Relaxed surfaces of Pt5Mn4 (I4/mmm)

Miller indices refer to the conventional cell with roughly a = 8.2 Å, c = 3.7 Å. A slab's termination, or an adsorbate's site, needn't be the most stable one. Unless it was free, the lattice is the bulk crystal's, which may come from another functional.

A (301) slab with O added as an adsorbate (16 Mn, 1 O and 20 Pt atoms), relaxed in RPBE with the first 18 atoms held:
37
Lattice="8.2751 0 0 3.9904 7.2495 0 0 0 21.1942" pbc="T T F"
Mn 3.992 0.676 5.875
Mn 7.998 3.089 5.914
Mn 2.517 3.172 5.875
Mn 6.563 5.517 5.914
Pt 9.333 5.516 5.937
Pt 1.25 0.739 5.958
Pt 6.72 0.731 5.994
Pt 5.203 3.075 5.998
Pt 3.881 5.535 5.994
Mn 8.139 1.548 8.185
Pt 2.652 1.567 8.176
Mn 5.417 1.566 8.235
Pt 9.504 3.912 8.19
Mn 3.985 3.991 8.235
Pt 6.71 3.966 8.172
Mn 5.281 6.384 8.185
Pt 8.01 6.44 8.19
Pt 10.847 6.411 8.301
Pt 4.073 2.408 10.375
Mn 2.789 0.013 10.492
Mn 5.508 0.002 10.461
Mn 1.357 2.437 10.492
Pt 6.901 2.367 10.521
Mn 2.657 4.824 10.461
Pt 5.401 4.904 10.521
Pt 8.213 4.854 10.524
Pt 12.261 7.247 10.505
Pt 1.436 0.849 12.681
Pt 4.196 0.853 12.684
Pt 2.77 3.264 12.684
Pt 9.611 5.68 12.699
Pt 5.569 3.292 12.757
Mn 8.337 3.283 12.761
Mn 6.896 5.72 12.761
Mn 6.968 0.904 12.872
Mn 4.152 5.669 12.872
O 11.121 6.573 13.911

A (301) slab with O added as an adsorbate (16 Mn, 1 O and 20 Pt atoms, net moment 0.5 μB), relaxed in RPBE with the first 18 atoms held:
37
Lattice="8.2751 0 0 3.9904 7.2495 0 0 0 21.1942" pbc="T T F"
Mn 3.992 0.676 5.875
Mn 7.998 3.089 5.914
Mn 2.517 3.172 5.875
Mn 6.563 5.517 5.914
Pt 9.333 5.516 5.937
Pt 1.25 0.739 5.958
Pt 6.72 0.731 5.994
Pt 5.203 3.075 5.998
Pt 3.881 5.535 5.994
Mn 8.139 1.548 8.185
Pt 2.652 1.567 8.176
Mn 5.417 1.566 8.235
Pt 9.504 3.912 8.19
Mn 3.985 3.991 8.235
Pt 6.71 3.966 8.172
Mn 5.281 6.384 8.185
Pt 8.01 6.44 8.19
Pt 10.847 6.411 8.301
Pt 4.062 2.391 10.384
Mn 9.486 7.242 10.449
Mn 1.347 2.434 10.482
Pt 6.874 2.376 10.496
Mn 10.924 4.832 10.466
Pt 5.377 4.89 10.481
Pt 8.171 4.857 10.533
Mn 6.757 7.243 10.517
Pt 12.25 7.244 10.524
Pt 4.214 0.837 12.677
Pt 1.394 0.9 12.693
Pt 2.756 3.3 12.675
Mn 8.387 3.298 12.745
Pt 9.728 5.755 12.678
Mn 6.938 0.893 12.805
Pt 5.611 3.235 12.8
Mn 6.962 5.745 12.848
Mn 4.139 5.683 12.91
O 5.615 5.077 13.957

A (301) slab with O added as an adsorbate (16 Mn, 1 O and 20 Pt atoms, net moment 0.2 μB), relaxed in RPBE with the first 18 atoms held:
37
Lattice="8.2751 0 0 3.9904 7.2495 0 0 0 21.1942" pbc="T T F"
Mn 3.992 0.676 5.875
Mn 7.998 3.089 5.914
Mn 2.517 3.172 5.875
Mn 6.563 5.517 5.914
Pt 9.333 5.516 5.937
Pt 1.25 0.739 5.958
Pt 6.72 0.731 5.994
Pt 5.203 3.075 5.998
Pt 3.881 5.535 5.994
Mn 8.139 1.548 8.185
Pt 2.652 1.567 8.176
Mn 5.417 1.566 8.235
Pt 9.504 3.912 8.19
Mn 3.985 3.991 8.235
Pt 6.71 3.966 8.172
Mn 5.281 6.384 8.185
Pt 8.01 6.44 8.19
Pt 10.847 6.411 8.301
Pt 4.049 2.392 10.378
Mn 9.483 7.234 10.447
Mn 1.341 2.422 10.521
Pt 6.893 2.363 10.469
Mn 10.927 4.832 10.467
Pt 5.381 4.901 10.492
Pt 8.173 4.851 10.535
Mn 6.757 7.248 10.513
Pt 12.256 7.247 10.515
Pt 4.216 0.815 12.666
Pt 1.355 0.93 12.749
Pt 5.572 3.235 12.706
Pt 2.763 3.293 12.677
Pt 9.714 5.734 12.683
Mn 6.908 0.892 12.798
Mn 8.342 3.3 12.761
Mn 6.912 5.692 12.829
Mn 4.112 5.603 12.92
O 5.53 6.269 13.939

A (301) slab with CO added as an adsorbate (1 C, 16 Mn, 1 O and 20 Pt atoms, net moment 1 μB), relaxed in RPBE with the first 18 atoms held:
38
Lattice="8.2751 0 0 3.9904 7.2495 0 0 0 21.1942" pbc="T T F"
Mn 3.992 0.676 5.875
Mn 7.998 3.089 5.914
Mn 2.517 3.172 5.875
Mn 6.563 5.517 5.914
Pt 9.333 5.516 5.937
Pt 1.25 0.739 5.958
Pt 6.72 0.731 5.994
Pt 5.203 3.075 5.998
Pt 3.881 5.535 5.994
Mn 8.139 1.548 8.185
Pt 2.652 1.567 8.176
Mn 5.417 1.566 8.235
Pt 9.504 3.912 8.19
Mn 3.985 3.991 8.235
Pt 6.71 3.966 8.172
Mn 5.281 6.384 8.185
Pt 8.01 6.44 8.19
Pt 10.847 6.411 8.301
Pt 4.057 2.392 10.385
Mn 2.772 0.002 10.51
Mn 1.347 2.416 10.51
Pt 6.887 2.361 10.501
Pt 8.183 4.839 10.521
Mn 10.911 4.811 10.453
Pt 5.388 4.893 10.517
Mn 9.479 7.234 10.453
Pt 12.241 7.236 10.523
Pt 1.389 0.835 12.719
Pt 4.193 0.816 12.689
Pt 2.754 3.27 12.677
Pt 9.695 5.717 12.68
Mn 6.925 0.864 12.819
Pt 5.575 3.262 12.755
Mn 8.343 3.289 12.778
Mn 4.135 5.641 12.784
Mn 6.891 5.699 12.781
C 4.316 5.926 14.674
O 4.401 6.055 15.821

A (301) slab with CO added as an adsorbate (1 C, 16 Mn, 1 O and 20 Pt atoms), relaxed in RPBE with the first 18 atoms held:
38
Lattice="8.2751 0 0 3.9904 7.2495 0 0 0 21.1942" pbc="T T F"
Mn 3.992 0.676 5.875
Mn 7.998 3.089 5.914
Mn 2.517 3.172 5.875
Mn 6.563 5.517 5.914
Pt 9.333 5.516 5.937
Pt 1.25 0.739 5.958
Pt 6.72 0.731 5.994
Pt 5.203 3.075 5.998
Pt 3.881 5.535 5.994
Mn 8.139 1.548 8.185
Pt 2.652 1.567 8.176
Mn 5.417 1.566 8.235
Pt 9.504 3.912 8.19
Mn 3.985 3.991 8.235
Pt 6.71 3.966 8.172
Mn 5.281 6.384 8.185
Pt 8.01 6.44 8.19
Pt 10.847 6.411 8.301
Pt 4.068 2.404 10.378
Mn 10.923 4.819 10.448
Mn 9.489 7.245 10.448
Mn 2.774 0.01 10.498
Mn 1.347 2.425 10.498
Pt 8.188 4.84 10.505
Pt 12.261 7.247 10.504
Pt 6.862 2.388 10.571
Pt 5.401 4.86 10.571
Pt 1.408 0.832 12.726
Pt 4.205 0.827 12.67
Pt 2.752 3.285 12.67
Mn 8.403 3.297 12.746
Pt 9.71 5.739 12.682
Mn 6.94 5.772 12.746
Mn 6.951 0.849 12.797
Mn 4.096 5.681 12.797
Pt 5.63 3.328 12.975
C 5.657 3.344 14.837
O 5.671 3.352 15.997

A (301) slab (16 Mn and 20 Pt atoms), relaxed in RPBE with the first 18 atoms held:
36
Lattice="8.2751 0 0 3.9904 7.2495 0 0 0 21.1942" pbc="T T F"
Mn 3.992 0.676 5.875
Mn 7.998 3.089 5.914
Mn 2.517 3.172 5.875
Mn 6.563 5.517 5.914
Pt 9.333 5.516 5.937
Pt 1.25 0.739 5.958
Pt 6.72 0.731 5.994
Pt 5.203 3.075 5.998
Pt 3.881 5.535 5.994
Mn 8.139 1.548 8.185
Pt 2.652 1.567 8.176
Mn 5.417 1.566 8.235
Pt 9.504 3.912 8.19
Mn 3.985 3.991 8.235
Pt 6.71 3.966 8.172
Mn 5.281 6.384 8.185
Pt 8.01 6.44 8.19
Pt 10.847 6.411 8.301
Pt 4.055 2.397 10.392
Mn 2.772 0.01 10.508
Mn 1.345 2.424 10.508
Pt 6.892 2.368 10.504
Pt 8.192 4.842 10.518
Mn 10.917 4.817 10.459
Pt 5.398 4.896 10.504
Mn 9.484 7.242 10.459
Pt 12.249 7.24 10.52
Pt 1.388 0.82 12.732
Pt 4.191 0.828 12.698
Pt 2.747 3.272 12.698
Pt 9.702 5.734 12.691
Mn 6.92 0.884 12.819
Pt 5.568 3.291 12.756
Mn 8.341 3.295 12.777
Mn 4.111 5.636 12.819
Mn 6.909 5.719 12.777
